Relaxed surfaces of Ac3P2S (Immm)

Miller indices refer to the conventional cell with roughly a = 4.4 Å, b = 6.2 Å, c = 13.2 Å. A slab's termination, or an adsorbate's site, needn't be the most stable one. Unless it was free, the lattice is the bulk crystal's, which may come from another functional.

A (010) slab with Ac4S2 beyond the crystal's formula (16 Ac, 8 P and 6 S atoms), relaxed in r2SCAN+rVV10:
30
Lattice="4.4026 0 0 0 13.1891 0 0 0 31.3292" pbc="T T F"
S 2.201 6.595 8.013
Ac 0 4.486 8.104
Ac 0 8.703 8.104
Ac 2.201 2.2 11.032
P 0 4.376 11.022
P 0 8.814 11.022
Ac 2.201 10.989 11.032
S 0 0 11.057
Ac 2.201 6.595 11.083
Ac 0 0 14.124
P 2.201 2.201 14.065
Ac 0 4.361 14.117
Ac 0 8.828 14.117
P 2.201 10.988 14.065
S 2.201 6.595 14.161
S 0 0 17.168
Ac 2.201 2.234 17.212
Ac 2.201 6.595 17.205
Ac 2.201 10.955 17.212
P 0 4.393 17.264
P 0 8.796 17.264
Ac 0 0 20.246
P 2.201 2.219 20.308
Ac 0 4.394 20.298
S 2.201 6.595 20.272
Ac 0 8.795 20.298
P 2.201 10.97 20.308
Ac 2.201 2.108 23.225
Ac 2.201 11.081 23.225
S 0 0 23.316

A (010) slab with Ac8S4 beyond the crystal's formula (26 Ac, 12 P and 10 S atoms), relaxed in r2SCAN+rVV10:
48
Lattice="4.4026 0 0 0 26.3783 0 0 0 31.3292" pbc="T T F"
S 2.201 19.706 8.064
Ac 0 21.828 8.126
Ac 0 17.593 8.204
P 0 21.961 11.038
Ac 2.201 24.136 11.028
S 0 26.361 11.026
Ac 2.201 2.103 11.097
P 0 17.546 11.107
Ac 2.201 19.756 11.142
S 0 13.176 11.153
Ac 2.201 15.366 11.18
Ac 2.201 11.074 11.253
P 2.201 2.212 13.992
Ac 0 4.41 14.047
S 2.201 6.588 14.027
Ac 0 8.785 14.115
Ac 0 22.017 14.137
P 2.201 24.167 14.061
Ac 0 26.366 14.097
P 2.201 10.96 14.168
Ac 0 13.174 14.23
P 2.201 15.393 14.235
Ac 0 17.537 14.207
S 2.201 19.776 14.197
S 0 0.008 17.133
Ac 2.201 2.247 17.122
P 0 4.391 17.094
Ac 2.201 6.61 17.1
P 0 8.824 17.161
Ac 2.201 10.999 17.214
Ac 2.201 19.796 17.232
Ac 2.201 24.145 17.192
S 0 13.195 17.302
Ac 2.201 15.374 17.283
P 0 17.571 17.337
P 0 21.995 17.268
Ac 0 4.417 20.149
Ac 0 8.71 20.076
Ac 0 0.028 20.187
P 2.201 2.237 20.222
S 2.201 6.608 20.176
Ac 0 17.68 20.232
S 2.201 19.801 20.303
Ac 0 22.026 20.301
P 2.201 24.201 20.291
Ac 2.201 2.191 23.125
Ac 2.201 24.334 23.203
S 0 0.077 23.265

A (010) slab with Ac6S4 beyond the crystal's formula (24 Ac, 12 P and 10 S atoms), relaxed in r2SCAN+rVV10:
46
Lattice="4.4026 0 0 0 26.3783 0 0 0 31.3292" pbc="T T F"
S 2.201 19.296 7.989
Ac 0 17.555 8.077
P 0 17.553 10.991
Ac 2.201 19.857 10.951
S 0 13.158 11.138
P 0 22.033 11.056
Ac 2.201 24.121 11.132
S 0 26.354 11.052
Ac 2.201 2.1 11.183
Ac 2.201 11.062 11.246
Ac 2.201 15.337 11.178
S 2.201 6.586 14.049
P 2.201 2.208 14.08
Ac 0 4.399 14.093
Ac 0 8.778 14.122
Ac 0 17.547 14.142
S 2.201 19.781 14.068
Ac 0 22.001 14.129
P 2.201 24.176 14.099
Ac 0 0.013 14.164
P 2.201 10.956 14.165
Ac 0 13.174 14.212
P 2.201 15.401 14.189
P 0 4.382 17.14
Ac 2.201 6.609 17.117
Ac 2.201 2.237 17.187
P 0 8.827 17.164
Ac 2.201 11.006 17.207
Ac 2.201 15.385 17.237
P 0 17.576 17.25
Ac 2.201 19.77 17.166
P 0 21.986 17.231
Ac 2.201 24.161 17.2
S 0 0.003 17.261
S 0 13.198 17.28
Ac 0 8.721 20.083
Ac 0 17.684 20.146
Ac 0 4.446 20.151
S 2.201 6.626 20.191
Ac 0 22.041 20.197
P 2.201 2.231 20.338
S 2.201 19.808 20.277
P 2.201 24.129 20.273
Ac 0 26.305 20.379
S 0 0.488 23.34
Ac 2.201 2.229 23.252

A (010) slab (15 Ac, 10 P and 5 S atoms), relaxed in r2SCAN+rVV10:
30
Lattice="4.4026 0 0 0 13.1891 0 0 0 28.2234" pbc="T T F"
P 2.201 2.208 7.907
S 2.201 6.595 7.918
P 2.201 10.981 7.907
Ac 0 0 7.967
Ac 0 4.338 8.027
Ac 0 8.851 8.027
S 0 0 10.968
Ac 2.201 2.229 11.038
P 0 4.4 10.98
Ac 2.201 6.595 11.046
P 0 8.789 10.98
Ac 2.201 10.96 11.038
Ac 0 0 14.112
P 2.201 2.194 14.112
Ac 0 4.354 14.112
S 2.201 6.595 14.112
Ac 0 8.835 14.112
P 2.201 10.996 14.112
Ac 2.201 2.229 17.185
P 0 4.4 17.243
Ac 2.201 6.595 17.178
P 0 8.789 17.243
Ac 2.201 10.96 17.185
S 0 0 17.256
Ac 0 4.338 20.196
Ac 0 8.851 20.196
Ac 0 0 20.257
P 2.201 2.208 20.317
S 2.201 6.595 20.306
P 2.201 10.981 20.317

A (010) slab with S2 beyond the crystal's formula (24 Ac, 16 P and 10 S atoms), relaxed in r2SCAN+rVV10:
50
Lattice="4.4026 0 0 0 26.3783 0 0 0 28.2234" pbc="T T F"
Ac 0 0 7.853
P 2.201 2.146 7.868
Ac 0 4.387 7.853
S 2.201 6.259 7.95
S 2.201 20.119 7.95
Ac 0 21.991 7.853
P 2.201 24.233 7.868
Ac 2.201 6.735 10.788
Ac 2.201 19.644 10.788
S 0 0 10.883
Ac 2.201 2.267 10.92
P 0 4.449 10.92
P 0 21.929 10.92
Ac 2.201 24.111 10.92
P 0 8.912 11.14
S 0 13.189 11.123
P 0 17.467 11.14
Ac 2.201 10.983 11.205
Ac 2.201 15.396 11.205
Ac 0 0 13.987
P 2.201 2.204 14.031
Ac 0 4.401 14.026
Ac 0 21.977 14.026
P 2.201 24.175 14.031
S 2.201 6.595 14.112
S 2.201 19.784 14.112
Ac 0 8.788 14.197
P 2.201 10.986 14.192
Ac 0 13.189 14.237
P 2.201 15.393 14.192
Ac 0 17.591 14.197
Ac 2.201 2.206 17.018
Ac 2.201 24.172 17.018
S 0 0 17.1
P 0 4.277 17.083
P 0 22.101 17.083
P 0 8.74 17.303
Ac 2.201 10.922 17.304
S 0 13.189 17.34
Ac 2.201 15.456 17.304
P 0 17.638 17.303
Ac 2.201 6.454 17.435
Ac 2.201 19.924 17.435
S 2.201 6.93 20.274
S 2.201 19.449 20.274
Ac 0 8.802 20.371
P 2.201 11.043 20.356
Ac 0 13.189 20.37
P 2.201 15.335 20.356
Ac 0 17.576 20.371

A (010) slab with Ac4S2 beyond the crystal's formula (22 Ac, 12 P and 8 S atoms), relaxed in r2SCAN+rVV10:
42
Lattice="4.4026 0 0 0 26.3783 0 0 0 25.1175" pbc="T T F"
P 2.201 2.146 7.931
S 2.201 6.49 7.873
Ac 0 4.259 8.018
Ac 0 8.621 7.969
S 2.201 19.847 8.049
P 2.201 24.16 8.028
Ac 0 26.332 8.036
Ac 0 17.73 8.168
Ac 0 22.059 8.205
P 0 8.799 10.863
Ac 2.201 10.993 10.873
S 0 13.19 10.886
Ac 2.201 2.217 11.05
P 0 4.376 10.975
Ac 2.201 6.591 10.976
Ac 2.201 15.391 10.997
S 0 26.372 11.028
P 0 17.565 11.078
Ac 2.201 19.773 11.166
P 0 21.99 11.194
Ac 2.201 24.142 11.162
P 2.201 10.983 13.923
Ac 0 8.831 13.956
Ac 0 13.2 13.952
P 2.201 15.407 14.04
Ac 0 0.003 14.141
P 2.201 2.219 14.143
Ac 0 4.378 14.068
S 2.201 6.601 14.089
Ac 0 17.582 14.121
S 2.201 19.783 14.231
Ac 0 21.98 14.244
P 2.201 24.174 14.254
Ac 2.201 10.914 16.912
Ac 2.201 15.243 16.95
Ac 2.201 2.336 17.099
Ac 2.201 6.641 17.081
P 0 8.813 17.09
S 0 13.126 17.069
Ac 2.201 24.352 17.148
S 0 0.104 17.244
P 0 4.449 17.186
